Relaxed structures from a DFT study of the reaction GeH3CH3(g) → GeH2CH3* + H* (dissociative adsorption) at two neighbouring rebonded atoms at a step's foot (bare Si and bare Si) on otherwise H-covered Si(001)-2×1 with rebonded SB steps

They can include metastable forms and reference structures, such as a clean host or a free molecule. Learned potentials proposed many of the starting structures, and made any amorphous part.

A slab (CGeH96Si204), relaxed in r2SCAN+rVV10 with the first 128 atoms held:
302
Lattice="15.3748 0 0 0 30.7495 0 0 0 25" pbc="T T F"
H 1.922 0.789 6
H 5.766 0.789 6
H 9.609 0.789 6
H 13.453 0.789 6
H 1.922 3.055 6
H 5.766 3.055 6
H 9.609 3.055 6
H 13.453 3.055 6
H 1.922 4.633 6
H 5.766 4.633 6
H 9.609 4.633 6
H 13.453 4.633 6
H 1.922 6.899 6
H 5.766 6.899 6
H 9.609 6.899 6
H 13.453 6.899 6
H 1.922 8.476 6
H 5.766 8.476 6
H 9.609 8.476 6
H 13.453 8.476 6
H 1.922 10.742 6
H 5.766 10.742 6
H 9.609 10.742 6
H 13.453 10.742 6
H 1.922 12.32 6
H 5.766 12.32 6
H 9.609 12.32 6
H 13.453 12.32 6
H 1.922 14.586 6
H 5.766 14.586 6
H 9.609 14.586 6
H 13.453 14.586 6
H 1.922 16.164 6
H 5.766 16.164 6
H 9.609 16.164 6
H 13.453 16.164 6
H 1.922 18.43 6
H 5.766 18.43 6
H 9.609 18.43 6
H 13.453 18.43 6
H 1.922 20.007 6
H 5.766 20.007 6
H 9.609 20.007 6
H 13.453 20.007 6
H 1.922 22.273 6
H 5.766 22.273 6
H 9.609 22.273 6
H 13.453 22.273 6
H 1.922 23.851 6
H 5.766 23.851 6
H 9.609 23.851 6
H 13.453 23.851 6
H 1.922 26.117 6
H 5.766 26.117 6
H 9.609 26.117 6
H 13.453 26.117 6
H 1.922 27.695 6
H 5.766 27.695 6
H 9.609 27.695 6
H 13.453 27.695 6
H 1.922 29.961 6
H 5.766 29.961 6
H 9.609 29.961 6
H 13.453 29.961 6
Si 1.922 1.922 6.968
Si 5.766 1.922 6.968
Si 9.609 1.922 6.968
Si 13.453 1.922 6.968
Si 1.922 5.766 6.968
Si 5.766 5.766 6.968
Si 9.609 5.766 6.968
Si 13.453 5.766 6.968
Si 1.922 9.609 6.968
Si 5.766 9.609 6.968
Si 9.609 9.609 6.968
Si 13.453 9.609 6.968
Si 1.922 13.453 6.968
Si 5.766 13.453 6.968
Si 9.609 13.453 6.968
Si 13.453 13.453 6.968
Si 1.922 17.297 6.968
Si 5.766 17.297 6.968
Si 9.609 17.297 6.968
Si 13.453 17.297 6.968
Si 1.922 21.14 6.968
Si 5.766 21.14 6.968
Si 9.609 21.14 6.968
Si 13.453 21.14 6.968
Si 1.922 24.984 6.968
Si 5.766 24.984 6.968
Si 9.609 24.984 6.968
Si 13.453 24.984 6.968
Si 1.922 28.828 6.968
Si 5.766 28.828 6.968
Si 9.609 28.828 6.968
Si 13.453 28.828 6.968
Si 0 1.922 8.327
Si 3.844 1.922 8.327
Si 7.687 1.922 8.327
Si 11.531 1.922 8.327
Si 0 5.766 8.327
Si 3.844 5.766 8.327
Si 7.687 5.766 8.327
Si 11.531 5.766 8.327
Si 0 9.609 8.327
Si 3.844 9.609 8.327
Si 7.687 9.609 8.327
Si 11.531 9.609 8.327
Si 0 13.453 8.327
Si 3.844 13.453 8.327
Si 7.687 13.453 8.327
Si 11.531 13.453 8.327
Si 0 17.297 8.327
Si 3.844 17.297 8.327
Si 7.687 17.297 8.327
Si 11.531 17.297 8.327
Si 0 21.14 8.327
Si 3.844 21.14 8.327
Si 7.687 21.14 8.327
Si 11.531 21.14 8.327
Si 0 24.984 8.327
Si 3.844 24.984 8.327
Si 7.687 24.984 8.327
Si 11.531 24.984 8.327
Si 0 28.828 8.327
Si 3.844 28.828 8.327
Si 7.687 28.828 8.327
Si 11.531 28.828 8.327
Si 0.004 3.843 9.629
Si 3.846 3.844 9.629
Si 7.687 3.844 9.629
Si 11.531 3.844 9.63
Si 3.874 11.527 9.619
Si 7.657 11.526 9.617
Si 11.539 11.528 9.614
Si 15.362 11.524 9.618
Si 3.863 26.911 9.615
Si 7.668 26.911 9.615
Si 11.551 26.91 9.616
Si 15.355 26.91 9.616
Si 3.872 15.38 9.668
Si 7.658 15.381 9.668
Si 11.553 15.38 9.667
Si 15.354 15.381 9.668
Si 3.877 19.218 9.71
Si 7.653 19.219 9.71
Si 11.563 19.218 9.711
Si 15.342 19.218 9.711
Si 3.868 23.056 9.668
Si 7.662 23.057 9.668
Si 11.556 23.056 9.669
Si 15.35 23.056 9.669
Si 0.007 7.716 9.791
Si 3.856 7.721 9.801
Si 7.676 7.715 9.795
Si 11.523 7.718 9.793
Si -0.001 30.718 9.794
Si 3.846 30.719 9.794
Si 7.685 30.719 9.793
Si 11.533 30.719 9.794
Si 1.925 3.844 10.944
Si 5.767 3.848 10.946
Si 9.609 3.844 10.945
Si 13.456 3.837 10.94
Si 1.93 11.495 10.869
Si 9.602 11.501 10.873
Si 9.606 15.385 10.95
Si 1.922 26.939 10.869
Si 9.609 26.94 10.869
Si 5.769 11.564 10.976
Si 13.444 11.586 10.953
Si 1.925 15.379 10.953
Si 1.922 19.217 11.006
Si 9.608 19.22 11.005
Si 1.922 23.055 10.953
Si 9.609 23.056 10.952
Si 5.765 26.857 10.958
Si 13.453 26.856 10.957
Si 5.765 15.417 11.078
Si 13.453 15.435 11.066
Si 5.765 23.009 11.072
Si 13.453 23.008 11.073
Si 1.927 7.76 11.234
Si 9.6 7.766 11.231
Si 13.453 7.759 11.226
Si 5.764 19.217 11.173
Si 13.452 19.219 11.174
Si 1.923 30.678 11.234
Si 5.766 30.659 11.245
Si 9.609 30.677 11.232
Si 13.454 30.655 11.243
Si 5.771 7.808 11.266
Si 1.934 13.391 12.162
Si 9.573 13.402 12.16
Si 1.922 25.043 12.161
Si 9.609 25.043 12.161
Si 5.784 13.461 12.346
Si 13.465 13.478 12.333
Si 1.924 17.267 12.303
Si 9.603 17.271 12.303
Si 1.922 21.167 12.303
Si 9.608 21.169 12.303
Si 5.765 24.966 12.337
Si 13.453 24.966 12.338
Si 1.925 2.009 12.428
Si 5.766 2.004 12.425
Si 9.607 2.007 12.426
Si 13.457 1.998 12.423
Si 1.927 5.679 12.427
Si 5.768 5.696 12.421
Si 9.606 5.682 12.428
Si 13.46 5.676 12.422
Si 1.938 9.849 12.528
Si 9.447 9.845 12.529
Si 13.481 9.85 12.546
Si 1.922 28.587 12.525
Si 9.609 28.587 12.525
Si 5.853 9.9 12.607
Si 5.766 17.269 12.551
Si 13.453 17.273 12.558
Si 5.765 21.164 12.554
Si 13.452 21.164 12.556
Si 5.765 28.558 12.559
Si 13.453 28.556 12.559
Si 11.445 10.7 13.451
Si 11.46 13.195 13.534
Si 0.001 2.635 13.641
Si 3.848 2.64 13.641
Si 7.686 2.637 13.641
Si 11.534 2.628 13.634
Si 0.004 5.046 13.639
Si 7.683 5.048 13.64
Si 11.537 5.036 13.628
Si 3.852 5.051 13.64
Si 0.07 13.14 13.566
Si 3.794 13.122 13.567
Si 7.749 13.071 13.595
Si 0.063 25.302 13.567
Si 3.781 25.302 13.567
Si 7.749 25.303 13.567
Si 11.468 25.303 13.567
Si 0.035 10.646 13.735
Si 3.852 10.618 13.733
Si 0.024 27.801 13.736
Si 3.82 27.801 13.736
Si 7.711 27.802 13.736
Si 11.507 27.802 13.736
Si 0.117 17.181 13.803
Si 3.73 17.178 13.802
Si 7.798 17.177 13.805
Si 11.411 17.188 13.8
Si 0.116 21.256 13.803
Si 3.728 21.255 13.803
Si 7.801 21.256 13.803
Si 11.414 21.257 13.803
Si 7.709 10.537 14.065
Si 8.368 15.049 14.881
Si 0.72 15.071 14.902
Si 3.141 15.06 14.896
Si 10.787 15.088 14.908
Si 0.712 23.369 14.9
Si 3.132 23.368 14.9
Si 8.398 23.37 14.9
Si 10.818 23.37 14.9
H -0.001 2.111 15.039
H 3.847 2.114 15.039
H 7.689 2.111 15.039
H 11.534 2.113 15.036
H 11.558 5.546 15.034
H 3.846 5.575 15.038
H 7.687 5.569 15.041
H 15.371 5.574 15.037
Si 0.716 19.218 14.98
Si 3.131 19.216 14.979
Si 8.396 19.217 14.978
Si 10.811 19.222 14.981
H 10.089 7.544 15.063
H 0.022 10.146 15.143
H 3.797 10.144 15.15
H 11.341 10.202 15.093
H 0.039 28.293 15.146
H 3.804 28.293 15.146
H 7.727 28.294 15.145
H 11.492 28.294 15.145
H 8.726 8.267 15.94
C 9.766 7.955 16.02
H 0.231 15.066 16.314
H 3.617 15.069 16.312
H 7.909 15.076 16.304
H 11.296 15.062 16.312
H 0.228 23.369 16.314
H 3.616 23.369 16.313
H 7.914 23.37 16.313
H 11.302 23.37 16.314
H 0.222 19.218 16.39
H 3.623 19.218 16.389
H 7.906 19.221 16.389
H 11.307 19.22 16.39
Ge 10.849 9.483 16.472
H 9.886 7.187 16.786
H 12.214 9.149 17.063
H 10.168 10.617 17.216

A slab (CGeH96Si204), relaxed in r2SCAN+rVV10 with the first 128 atoms held:
302
Lattice="15.3748 0 0 0 30.7495 0 0 0 25" pbc="T T F"
H 1.922 0.789 6
H 5.766 0.789 6
H 9.609 0.789 6
H 13.453 0.789 6
H 1.922 3.055 6
H 5.766 3.055 6
H 9.609 3.055 6
H 13.453 3.055 6
H 1.922 4.633 6
H 5.766 4.633 6
H 9.609 4.633 6
H 13.453 4.633 6
H 1.922 6.899 6
H 5.766 6.899 6
H 9.609 6.899 6
H 13.453 6.899 6
H 1.922 8.476 6
H 5.766 8.476 6
H 9.609 8.476 6
H 13.453 8.476 6
H 1.922 10.742 6
H 5.766 10.742 6
H 9.609 10.742 6
H 13.453 10.742 6
H 1.922 12.32 6
H 5.766 12.32 6
H 9.609 12.32 6
H 13.453 12.32 6
H 1.922 14.586 6
H 5.766 14.586 6
H 9.609 14.586 6
H 13.453 14.586 6
H 1.922 16.164 6
H 5.766 16.164 6
H 9.609 16.164 6
H 13.453 16.164 6
H 1.922 18.43 6
H 5.766 18.43 6
H 9.609 18.43 6
H 13.453 18.43 6
H 1.922 20.007 6
H 5.766 20.007 6
H 9.609 20.007 6
H 13.453 20.007 6
H 1.922 22.273 6
H 5.766 22.273 6
H 9.609 22.273 6
H 13.453 22.273 6
H 1.922 23.851 6
H 5.766 23.851 6
H 9.609 23.851 6
H 13.453 23.851 6
H 1.922 26.117 6
H 5.766 26.117 6
H 9.609 26.117 6
H 13.453 26.117 6
H 1.922 27.695 6
H 5.766 27.695 6
H 9.609 27.695 6
H 13.453 27.695 6
H 1.922 29.961 6
H 5.766 29.961 6
H 9.609 29.961 6
H 13.453 29.961 6
Si 1.922 1.922 6.968
Si 5.766 1.922 6.968
Si 9.609 1.922 6.968
Si 13.453 1.922 6.968
Si 1.922 5.766 6.968
Si 5.766 5.766 6.968
Si 9.609 5.766 6.968
Si 13.453 5.766 6.968
Si 1.922 9.609 6.968
Si 5.766 9.609 6.968
Si 9.609 9.609 6.968
Si 13.453 9.609 6.968
Si 1.922 13.453 6.968
Si 5.766 13.453 6.968
Si 9.609 13.453 6.968
Si 13.453 13.453 6.968
Si 1.922 17.297 6.968
Si 5.766 17.297 6.968
Si 9.609 17.297 6.968
Si 13.453 17.297 6.968
Si 1.922 21.14 6.968
Si 5.766 21.14 6.968
Si 9.609 21.14 6.968
Si 13.453 21.14 6.968
Si 1.922 24.984 6.968
Si 5.766 24.984 6.968
Si 9.609 24.984 6.968
Si 13.453 24.984 6.968
Si 1.922 28.828 6.968
Si 5.766 28.828 6.968
Si 9.609 28.828 6.968
Si 13.453 28.828 6.968
Si 0 1.922 8.327
Si 3.844 1.922 8.327
Si 7.687 1.922 8.327
Si 11.531 1.922 8.327
Si 0 5.766 8.327
Si 3.844 5.766 8.327
Si 7.687 5.766 8.327
Si 11.531 5.766 8.327
Si 0 9.609 8.327
Si 3.844 9.609 8.327
Si 7.687 9.609 8.327
Si 11.531 9.609 8.327
Si 0 13.453 8.327
Si 3.844 13.453 8.327
Si 7.687 13.453 8.327
Si 11.531 13.453 8.327
Si 0 17.297 8.327
Si 3.844 17.297 8.327
Si 7.687 17.297 8.327
Si 11.531 17.297 8.327
Si 0 21.14 8.327
Si 3.844 21.14 8.327
Si 7.687 21.14 8.327
Si 11.531 21.14 8.327
Si 0 24.984 8.327
Si 3.844 24.984 8.327
Si 7.687 24.984 8.327
Si 11.531 24.984 8.327
Si 0 28.828 8.327
Si 3.844 28.828 8.327
Si 7.687 28.828 8.327
Si 11.531 28.828 8.327
Si -0.001 3.844 9.63
Si 3.842 3.844 9.63
Si 7.69 3.844 9.63
Si 11.533 3.844 9.629
Si 3.855 11.524 9.617
Si 7.68 11.528 9.613
Si 11.564 11.528 9.615
Si 15.341 11.527 9.62
Si 3.863 26.91 9.616
Si 7.668 26.91 9.616
Si 11.551 26.911 9.615
Si 15.355 26.911 9.615
Si 3.865 15.38 9.669
Si 7.666 15.38 9.668
Si 11.559 15.38 9.67
Si 15.344 15.379 9.669
Si 3.876 19.218 9.711
Si 7.656 19.218 9.711
Si 11.565 19.219 9.71
Si 15.342 19.218 9.71
Si 3.869 23.056 9.669
Si 7.663 23.056 9.669
Si 11.556 23.056 9.668
Si 15.35 23.056 9.668
Si 3.836 7.716 9.79
Si 7.696 7.718 9.792
Si 11.543 7.715 9.794
Si 15.361 7.72 9.8
Si 3.845 30.719 9.794
Si 7.686 30.719 9.794
Si 11.534 30.719 9.793
Si 15.372 30.719 9.794
Si 1.92 3.844 10.945
Si 5.766 3.838 10.942
Si 9.612 3.845 10.945
Si 13.453 3.848 10.947
Si 1.912 11.496 10.868
Si 9.62 11.501 10.866
Si 5.773 11.588 10.948
Si 1.922 26.939 10.869
Si 9.61 26.939 10.869
Si 13.447 11.56 10.98
Si 1.917 15.379 10.952
Si 9.612 15.38 10.954
Si 1.921 19.217 11.006
Si 9.611 19.218 11.005
Si 1.922 23.055 10.953
Si 9.61 23.056 10.953
Si 5.766 26.856 10.957
Si 13.453 26.857 10.958
Si 5.766 15.434 11.068
Si 13.451 15.413 11.081
Si 5.766 23.008 11.073
Si 13.453 23.008 11.072
Si 1.916 7.76 11.233
Si 5.765 7.759 11.224
Si 9.618 7.769 11.229
Si 5.766 19.218 11.174
Si 13.454 19.215 11.173
Si 1.921 30.678 11.234
Si 5.765 30.655 11.243
Si 9.611 30.677 11.232
Si 13.453 30.66 11.245
Si 13.448 7.809 11.266
Si 1.906 13.392 12.161
Si 9.648 13.394 12.164
Si 1.922 25.042 12.161
Si 9.61 25.043 12.161
Si 5.752 13.475 12.335
Si 1.919 17.267 12.303
Si 9.616 17.269 12.303
Si 1.922 21.167 12.304
Si 9.611 21.167 12.303
Si 5.766 24.966 12.338
Si 13.453 24.966 12.337
Si 1.919 2.009 12.429
Si 5.763 1.998 12.425
Si 9.614 2.007 12.425
Si 13.453 2.005 12.425
Si 1.917 5.68 12.427
Si 5.764 5.678 12.427
Si 9.617 5.686 12.424
Si 13.452 5.697 12.421
Si 13.427 13.456 12.35
Si 1.901 9.849 12.526
Si 5.736 9.855 12.537
Si 9.774 9.851 12.517
Si 1.922 28.587 12.526
Si 9.61 28.587 12.525
Si 13.355 9.897 12.611
Si 5.765 17.272 12.558
Si 13.452 17.268 12.551
Si 5.766 21.164 12.556
Si 13.453 21.163 12.554
Si 5.765 28.556 12.56
Si 13.453 28.557 12.559
Si 7.773 10.691 13.449
Si 7.758 13.197 13.538
Si 3.844 2.635 13.641
Si 7.687 2.627 13.634
Si 11.534 2.64 13.642
Si 15.371 2.641 13.642
Si 3.84 5.046 13.639
Si 7.693 5.035 13.627
Si 11.537 5.052 13.641
Si 15.367 5.052 13.64
Si 0.047 13.121 13.567
Si 3.77 13.142 13.563
Si 11.467 13.056 13.607
Si 0.062 25.302 13.567
Si 3.781 25.302 13.567
Si 7.75 25.303 13.567
Si 11.469 25.303 13.567
Si 3.804 10.649 13.728
Si 15.36 10.616 13.733
Si 0.023 27.801 13.736
Si 3.82 27.801 13.736
Si 7.712 27.801 13.736
Si 11.508 27.801 13.736
Si 0.112 17.177 13.802
Si 3.726 17.181 13.803
Si 7.807 17.188 13.801
Si 11.42 17.174 13.806
Si 0.115 21.254 13.803
Si 3.728 21.255 13.803
Si 7.804 21.257 13.803
Si 11.417 21.255 13.803
Si 11.498 10.507 14.087
Si 10.851 15.044 14.881
Si 0.701 15.059 14.895
Si 3.122 15.071 14.902
Si 8.432 15.09 14.91
Si 0.711 23.368 14.9
Si 3.132 23.368 14.9
Si 8.4 23.37 14.9
Si 10.821 23.369 14.899
H -0.001 2.114 15.04
H 3.846 2.113 15.041
H 7.687 2.115 15.037
H 11.53 2.112 15.04
H 7.69 5.538 15.037
H -0.001 5.576 15.039
H 3.847 5.574 15.039
H 11.528 5.577 15.04
H 5.852 7.824 15.038
H 8.987 7.984 15.042
Si 0.712 19.215 14.979
Si 3.127 19.218 14.98
Si 8.408 19.222 14.982
Si 10.822 19.216 14.978
H 0.048 10.142 15.149
H 3.814 10.151 15.137
H 7.852 10.219 15.113
H 0.04 28.293 15.146
H 3.804 28.293 15.146
H 7.727 28.294 15.145
H 11.492 28.293 15.146
Ge 8.024 8.785 15.897
C 6.232 8.078 16.027
H 0.225 15.068 16.312
H 3.612 15.065 16.314
H 7.92 15.064 16.314
H 11.308 15.076 16.305
H 0.227 23.369 16.313
H 3.616 23.369 16.314
H 7.916 23.37 16.314
H 11.305 23.37 16.313
H 0.221 19.218 16.389
H 3.621 19.218 16.39
H 7.911 19.22 16.391
H 11.312 19.221 16.389
H 5.572 8.805 16.495
H 6.26 7.172 16.633
H 8.621 9.251 17.215
